Relaxed surfaces of MoNaPb12S14 (R-3)

Miller indices refer to the conventional cell with roughly a = 11.0 Å, c = 20.3 Å. A slab's termination, or an adsorbate's site, needn't be the most stable one. Unless it was free, the lattice is the bulk crystal's, which may come from another functional.

A (3-1-24) slab (4 Mo, 4 Na, 48 Pb and 56 S atoms, net moment 10 μB), relaxed in r2SCAN+rVV10 with the first 28 atoms held:
112
Lattice="9.2755 0 0 -3.7893 26.0304 0 0 0 26.3003" pbc="T T F"
S -1.074 15.879 13.017
S 6.389 0.502 13.337
S 6.386 10.221 13.326
Pb 1.69 14.802 13.349
S -0.72 24.99 13.283
Pb 5.357 25.977 13.348
Pb 3.601 1.836 13.39
S 0.851 2.675 13.385
Pb 7.374 3.7 13.413
S 4.584 4.628 13.424
Pb 1.766 5.533 13.365
Pb 5.493 7.425 13.427
S 2.733 8.308 13.35
Pb -0.107 9.277 13.376
Na 3.592 11.113 13.388
Pb 7.29 12.95 13.401
S 4.45 13.919 13.426
Pb 5.417 16.694 13.412
S 2.599 17.598 13.352
Pb -0.191 18.526 13.364
S 6.332 19.552 13.391
Pb 3.582 20.391 13.387
S 0.794 21.725 13.44
Pb -1.963 22.28 13.428
Mo 1.697 24.129 13.388
S 0.797 12.006 13.451
S 4.114 23.267 13.493
S 8.258 6.348 13.759
Pb 7.331 3.64 7.421
Pb 1.828 5.501 7.419
Pb -0.287 9.223 7.414
Pb 3.507 11.134 7.441
Pb 1.731 14.954 7.401
Pb 5.419 16.801 7.403
Pb -0.154 18.653 7.38
Pb 0.068 0.072 7.533
S 6.275 0.792 7.53
Pb 3.368 1.558 7.545
S 0.746 2.833 7.458
S 4.561 5.144 7.525
S 3.042 8.31 7.523
S 6.289 9.848 7.489
S 0.73 11.996 7.526
Pb 7.279 13.132 7.479
S 2.715 17.642 7.496
S 6.393 19.619 7.454
Na 3.576 20.455 7.527
Pb -1.977 22.19 7.453
S 7.76 6.572 7.646
S 4.481 14.013 7.553
S 0.765 21.255 7.608
S 4.347 23.231 7.614
S -1.078 15.708 7.744
Pb 1.824 24.122 7.749
Mo 5.401 7.471 7.793
S 7.267 3.675 10.144
S 1.662 5.586 10.132
S -0.171 9.257 10.14
S 1.349 14.933 10.134
S 5.815 16.677 10.124
S -0.173 18.171 10.11
S -1.954 22.366 10.128
Pb -1.177 25.254 10.072
S 9.194 0.054 10.199
S 3.551 1.951 10.199
Pb 4.503 4.618 10.239
S 5.432 7.569 10.174
S 3.579 11.234 10.186
S 7.295 13.377 10.201
Mo -1.066 15.796 10.181
Pb 2.629 17.676 10.221
Pb 6.374 0.956 10.256
Na 0.78 2.815 10.292
Pb 8.213 6.434 10.328
Pb 2.615 8.339 10.263
Pb 6.324 10.229 10.267
Pb 0.792 12.089 10.255
Pb 4.509 14.025 10.294
Pb 6.329 19.556 10.323
S 3.578 20.381 10.35
Pb 4.515 23.193 10.346
Pb 0.814 21.334 10.353
S 1.671 24.035 10.648
S 1.692 24.195 15.847
Pb -1.138 15.832 15.993
Pb 6.42 0.746 16.093
S 3.669 1.917 16.125
S 7.406 3.977 16.127
S 1.377 5.626 16.105
S 5.901 7.357 16.091
Pb 2.675 8.366 16.109
S -0.107 8.79 16.135
Pb 6.277 10.246 16.12
S 7.323 13.056 16.118
S 1.653 14.756 16.114
S 5.457 16.697 16.135
Pb 2.649 17.705 16.134
S -0.158 18.608 16.076
S -2.075 22.316 16.128
Pb -1.068 24.998 16.062
S 5.405 26.001 16.089
Pb 0.895 2.721 16.179
Pb 4.737 4.634 16.197
S 3.615 11.026 16.166
Pb 0.885 12.127 16.174
Pb 4.494 13.921 16.158
Na 6.324 19.501 16.172
S 3.515 20.383 16.235
Pb 0.793 21.285 16.197
Pb 4.482 23.114 16.219
Mo -0.911 6.492 16.334
S 8.092 6.257 18.427

A (3-1-24) slab (4 Mo, 4 Na, 48 Pb and 56 S atoms, net moment 12 μB), relaxed in r2SCAN+rVV10 with the first 56 atoms held:
112
Lattice="9.2755 0 0 -3.7893 26.0304 0 0 0 24.3709" pbc="T T F"
S 2.715 17.781 10.346
S 6.858 0.861 10.612
Mo 0 0 10.717
Pb 3.66 1.848 10.677
S 0.903 2.404 10.666
Pb 7.391 3.738 10.719
S 4.64 4.577 10.714
Pb 1.888 5.602 10.742
Pb 5.555 7.435 10.694
S 6.522 10.209 10.679
Pb 3.682 11.179 10.705
S 0.9 12.123 10.655
Na -1.895 13.015 10.717
Pb 1.804 14.852 10.73
Pb 5.479 16.704 10.678
Pb -0.069 18.596 10.741
S 6.388 19.5 10.681
Pb 3.598 20.428 10.693
S 0.846 21.454 10.72
Pb -1.904 22.292 10.716
S -0.902 6.53 10.753
Pb 0.007 9.327 10.756
S 4.586 13.908 10.78
S -1.036 15.821 10.755
S 4.583 23.627 10.769
Pb 1.826 24.182 10.757
S -1.372 25.169 10.822
S 2.771 8.25 11.088
S 9.247 0.11 13.283
S 0.326 9.221 13.548
S 3.645 1.83 13.618
Pb 0.855 2.758 13.629
Pb 6.403 10.208 13.614
S 3.646 10.763 13.602
Pb -0.977 15.795 13.63
S -0.01 18.569 13.616
Pb 6.425 19.539 13.641
S 3.643 20.482 13.591
Pb -1.053 25.064 13.615
Pb 6.463 0.925 13.677
S 7.379 3.783 13.657
Pb 4.628 4.622 13.652
S 1.84 5.956 13.705
Pb -0.917 6.511 13.693
Mo 2.743 8.36 13.654
Pb 0.858 12.098 13.655
S 7.383 12.937 13.651
Pb 4.631 13.962 13.678
S 1.841 14.89 13.69
Pb 2.75 17.686 13.693
Na 0.848 21.375 13.654
S -1.946 22.268 13.716
Pb 4.547 23.211 13.666
S 1.707 24.181 13.691
S 5.16 7.498 13.759
S 5.514 16.61 14.024
S 7.469 3.76 7.844
S 3.596 20.043 7.822
Pb 6.485 1.005 7.862
S 3.771 1.791 7.9
Pb 0.9 2.873 7.878
Na 4.65 4.637 7.905
Pb -0.935 6.44 7.935
S 5.504 7.444 7.939
S 0.036 9.386 7.882
Pb 6.518 10.221 7.908
S 3.648 11.082 7.931
Pb 0.837 12.008 7.89
S -1.908 13.101 7.934
S 1.825 15.303 7.911
Pb -0.882 15.78 7.947
S 0.34 18.531 7.874
Pb 6.297 19.499 7.868
Pb 0.805 21.352 7.896
S -1.956 22.198 7.94
S 1.849 5.53 7.977
Pb 2.848 8.327 8.027
Pb 4.71 13.875 7.953
S 5.094 16.78 8.002
Mo 2.687 17.676 8.021
Pb 4.555 23.392 7.984
S 1.811 24.187 7.959
Pb -0.973 25.166 7.983
S -3.755 25.942 8.239
S 2.709 8.448 16.132
Pb 9.17 0.033 16.344
Mo 5.543 16.714 16.349
S 6.515 0.915 16.432
Pb 3.678 1.919 16.436
S 0.894 2.83 16.394
Pb -0.073 9.224 16.388
S 6.418 10.203 16.412
Pb 3.674 10.998 16.387
S 0.909 12.192 16.431
S 3.135 17.61 16.369
Pb -0.164 18.61 16.424
Pb 3.519 20.515 16.418
S 0.862 21.289 16.437
S 4.581 23.308 16.44
Na 7.369 3.723 16.466
S 4.55 4.599 16.527
Pb 1.843 5.487 16.493
S 8.248 6.569 16.471
Pb 5.534 7.355 16.509
Pb -1.851 13.038 16.475
S 4.633 14.347 16.549
Pb 1.932 14.891 16.503
S -1.387 15.859 16.497
S 6.404 19.087 16.46
Pb -1.883 22.382 16.481
Pb 1.711 24.169 16.463
S -1.082 25.004 16.489

A (2-1-13) slab (3 Mo, 3 Na, 36 Pb and 42 S atoms, net moment 9 μB), relaxed in r2SCAN+rVV10 with the first 33 atoms held:
84
Lattice="9.2755 0 0 2.7431 17.9129 0 0 0 27.3951" pbc="T T F"
S 4.583 13.151 11.371
Pb 11.101 13.701 11.451
S 7.903 14.664 11.677
Mo 5.486 15.531 11.715
S 3.069 16.398 11.752
Pb 9.146 17.361 11.978
S 6.389 17.91 12.058
Pb 0.858 1.305 12.329
S 7.383 2.133 12.462
Pb 4.631 3.14 12.657
S 1.841 4.054 12.82
Pb 8.298 4.956 12.91
Pb 2.75 6.812 13.282
S 5.514 5.695 13.433
S 9.265 7.695 13.351
Pb 6.425 8.647 13.535
S 3.643 9.587 13.64
Na 10.124 10.457 13.848
S 7.329 11.327 14.056
Pb 4.547 12.266 14.162
S 10.982 13.219 14.345
S 5.458 15.219 14.264
Pb 8.222 14.102 14.415
Pb 2.674 15.958 14.786
S 9.131 16.86 14.876
Pb 6.341 17.774 15.039
S 0.846 0.868 15.235
Pb 7.371 1.696 15.368
S 4.583 3.004 15.639
Pb 1.826 3.553 15.718
S 7.903 4.516 15.944
Mo 5.486 5.383 15.982
S 3.069 6.25 16.019
S 4.885 6.945 7.505
S 9.687 8.584 7.648
Pb 6.321 9.325 7.76
S 3.697 10.266 7.847
Mo 2.79 8.09 7.967
Pb 10.016 11.332 8.089
S 7.318 12.261 8.323
Pb 4.594 13.341 8.567
S 11.09 14.201 8.726
Pb 8.291 15.047 8.863
Pb 2.655 16.925 9.045
S 9.252 17.761 9.25
S 5.509 15.828 9.265
Pb 3.666 0.854 9.358
S 0.941 1.797 9.509
Na 7.383 2.601 9.666
S 4.589 3.439 9.908
Pb 1.76 4.328 9.962
Pb 5.511 6.149 10.038
S 8.264 5.338 10.129
S 2.762 7.47 10.262
Pb 9.162 8.023 10.359
S 6.387 9.044 10.543
Pb 3.624 10.061 10.797
S 10.148 11.002 10.846
Pb 7.398 11.764 11.051
Pb 9.157 7.216 16.18
S 6.384 7.769 16.437
Pb 3.636 9.116 16.553
S 10.135 9.914 16.745
Pb 7.405 11.048 16.932
S 4.571 11.836 17.091
Pb 10.977 12.921 17.108
S 8.22 13.688 17.33
Pb 5.454 14.794 17.259
S 2.725 15.529 17.537
Pb 9.143 16.523 17.669
S 6.349 17.339 17.791
Na 0.835 0.402 18.008
S 7.327 1.3 18.258
Pb 4.599 2.228 18.322
S 5.408 4.958 18.439
S 1.705 3.199 18.49
Pb 8.213 3.911 18.621
Pb 2.711 5.762 18.825
S 9.267 6.96 19.164
Pb 6.49 7.649 19.264
S 3.623 8.716 19.419
Pb 10.127 9.449 19.446
S 7.148 10.321 19.718
Pb 4.675 11.153 19.784

A (10-11) slab (2 Mo, 2 Na, 24 Pb and 28 S atoms, net moment 6 μB), relaxed in r2SCAN+rVV10 with the first 28 atoms held:
56
Lattice="9.2755 0 0 -2.7431 8.8606 0 0 0 31.776" pbc="T T F"
Pb 6.54 2.985 11.67
S 6.504 6.322 11.935
Mo 0 0 12.32
S 0.028 2.539 12.705
Pb -0.007 5.876 12.97
S -0.326 8.663 13.165
Pb 2.812 2.844 13.558
S 2.753 5.705 13.84
Pb 2.872 8.623 14.154
S 5.63 2.687 14.45
S 5.629 8.551 14.704
Pb 5.593 5.626 14.806
Pb 8.42 2.599 15.374
S -0.9 5.475 15.739
Pb -0.858 8.461 16.037
S 1.897 2.517 16.397
Na 1.895 5.441 16.633
S 1.893 8.366 16.87
Pb 4.647 2.422 17.23
S 4.689 5.408 17.528
Pb 4.644 8.284 17.893
Pb 7.472 5.257 18.461
S 7.435 2.331 18.563
S -1.841 8.195 18.817
Pb 0.917 2.26 19.113
S 1.036 5.178 19.427
Pb 0.977 8.039 19.709
S 4.115 2.219 20.102
Pb 1.948 6.763 7.547
S 4.734 0.533 7.891
Na 4.844 3.422 8.203
S 4.475 6.29 8.25
Pb 7.415 0.465 8.6
S 7.505 3.384 8.993
Pb -1.943 6.275 9.311
S 0.936 0.297 9.992
Pb 0.828 3.123 10.03
S 0.896 6.193 10.05
Pb 3.675 0.28 10.524
S 3.786 3.177 10.765
Pb 3.705 6.02 11.056
S 6.925 0.21 11.316
Pb 3.877 5.064 20.383
S 3.765 8.337 20.615
Mo 6.602 2.051 20.968
S 6.636 4.598 21.304
S -0.281 1.968 21.716
Pb 6.624 8.064 21.726
Pb 0.199 4.906 22.081
S 0.119 7.766 22.325
Pb 3.114 1.831 22.697
S 3.054 4.735 23.031
S 5.733 1.752 23.261
Pb 3.077 7.833 23.407
Pb 5.637 4.823 23.935
S 5.632 7.502 24.191

A (01-12) slab (2 Mo, 2 Na, 24 Pb and 28 S atoms, net moment 6 μB), relaxed in r2SCAN+rVV10 with the first 30 atoms held:
56
Lattice="9.2755 0 0 0 11.0082 0 0 0 30.646" pbc="T T F"
S 6.206 10.223 11.715
S 1.946 4.783 11.873
Pb 4.729 3.958 12.334
Pb 0.129 9.424 12.297
S 2.886 8.948 12.583
S 7.569 3.151 12.873
Pb 1.053 2.364 13.279
Pb 5.674 7.847 13.34
S 3.818 1.276 13.573
S 8.425 7.135 13.783
Pb 6.601 0.797 14.341
Pb 1.901 6.283 14.354
S 0.144 0 14.774
S 4.691 5.504 14.858
Pb 7.51 4.707 15.291
Pb 2.934 10.229 15.278
S 5.686 9.377 15.849
S 1.018 4.228 16.059
Pb 8.437 8.665 16.292
Pb 3.782 3.141 16.353
S 6.542 2.353 16.759
S 1.949 7.565 17.049
Pb 0.107 1.547 17.297
Pb 4.706 7.089 17.335
S 2.889 0.722 17.759
S 7.905 6.289 17.917
Na 5.684 0 18.288
Mo 1.046 5.504 18.288
S 3.463 4.719 18.658
S 8.479 10.287 18.817
Pb 4.726 0.753 7.735
S 7.246 0.011 7.978
Pb 0.964 10.291 8.638
S 3.701 9.721 9.174
Pb 6.569 8.621 9.389
S 0.042 8.069 9.787
S 4.657 2.004 10.112
Pb 7.314 1.424 10.408
Pb 2.957 6.976 10.493
S 1.362 0.748 10.92
S 5.623 6.256 10.917
Mo 3.75 11.003 11.345
Na 8.45 5.573 11.45
Pb 6.637 3.898 19.245
Pb 1.913 9.434 19.176
S 0.154 3.508 19.548
S 4.807 8.577 19.675
Pb 7.488 7.987 20.112
Pb 2.979 2.347 20.312
S 1.06 6.768 20.46
S 5.617 1.742 20.695
Pb 3.864 6.286 21.127
S 6.601 5.413 21.718
Pb 0.172 4.739 21.952
S 3.007 3.931 22.596
Pb 5.56 3.199 22.925

A (02-21) slab (3 Mo, 3 Na, 36 Pb and 42 S atoms, net moment 9 μB), relaxed in r2SCAN+rVV10 with the first 41 atoms held:
84
Lattice="11.0082 0 0 -5.5041 13.8802 0 0 0 30.0576" pbc="T T F"
Pb -1.547 5.531 11.716
S 2.353 0.325 11.814
S 4.719 3.941 11.919
Pb 0.779 8.989 12.05
S 6.78 6.939 12.333
Pb 3.161 12.331 12.358
Na 0 1.833 12.709
Pb 2.343 5.215 13.059
S -1.276 10.607 13.085
Pb 4.725 8.557 13.367
S 0.785 13.605 13.499
S 8.655 3.341 13.603
Pb -3.958 12.015 13.701
S 0 6.826 13.883
Pb 3.92 1.463 14.022
Pb 6.301 4.913 14.391
S 2.06 10.296 14.408
S 4.783 13.558 14.565
Pb -2.364 8.361 14.722
S 1.631 3.055 14.82
Mo 0 11.698 15.029
S 3.873 6.46 15.238
Pb 7.868 1.154 15.336
S 6.226 9.837 15.493
S -2.06 13.099 15.65
Pb -0.797 4.602 15.667
Pb 1.585 8.052 16.035
S 5.504 2.689 16.175
Pb 3.958 11.38 16.356
S 7.857 6.174 16.455
S -0.785 9.79 16.559
Pb 0.779 0.958 16.69
Pb 3.161 4.3 16.998
S 1.276 12.788 16.973
Na 5.504 7.682 17.349
S 9.733 2.576 17.725
Pb -3.161 11.064 17.699
Pb 4.725 0.526 18.007
S 0.785 5.574 18.139
S 3.151 9.19 18.243
Pb 7.051 3.984 18.342
Pb 6.388 3.328 7.731
S 4.297 4.747 8.499
Pb 2.419 13.317 8.707
S 6.348 7.665 8.887
S -2.378 11.371 9.041
S 5.724 1.011 9.084
Pb 1.491 6.137 9.163
Pb 4.3 9.297 9.295
Pb -4.44 12.842 9.799
S 7.556 4.425 9.854
Pb 3.207 2.655 10.029
S -0.597 7.631 10.068
S 1.673 11.212 10.213
Mo 5.542 5.843 10.383
Pb -2.994 9.106 10.5
S 9.318 0.6 10.668
S 0.87 4.113 10.809
S 3.409 7.266 10.904
Pb -0.777 12.551 10.903
Pb 7.096 2.144 11.416
S 5.524 10.728 11.371
Pb -1.593 7.344 18.602
S 5.499 12.644 18.781
Pb 0.79 10.796 19.057
S 2.096 2.247 19.208
S 4.652 5.403 19.287
S 7.175 8.92 19.396
Pb 8.563 0.422 19.454
Mo -0.04 3.674 19.674
Pb 2.283 6.858 20.023
S -1.637 12.167 20.012
S 6.081 1.822 20.121
S 8.954 5.093 20.201
Pb 4.478 10.49 20.249
Pb 1.186 0.24 20.819
Pb 3.966 3.428 20.923
S -0.212 8.495 20.993
S 2.371 12.03 21
S 10.126 1.85 21.167
Pb -2.439 9.987 21.389
S 1.198 4.765 21.579
Na 0.186 13.449 21.616
Pb -0.895 6.191 22.323
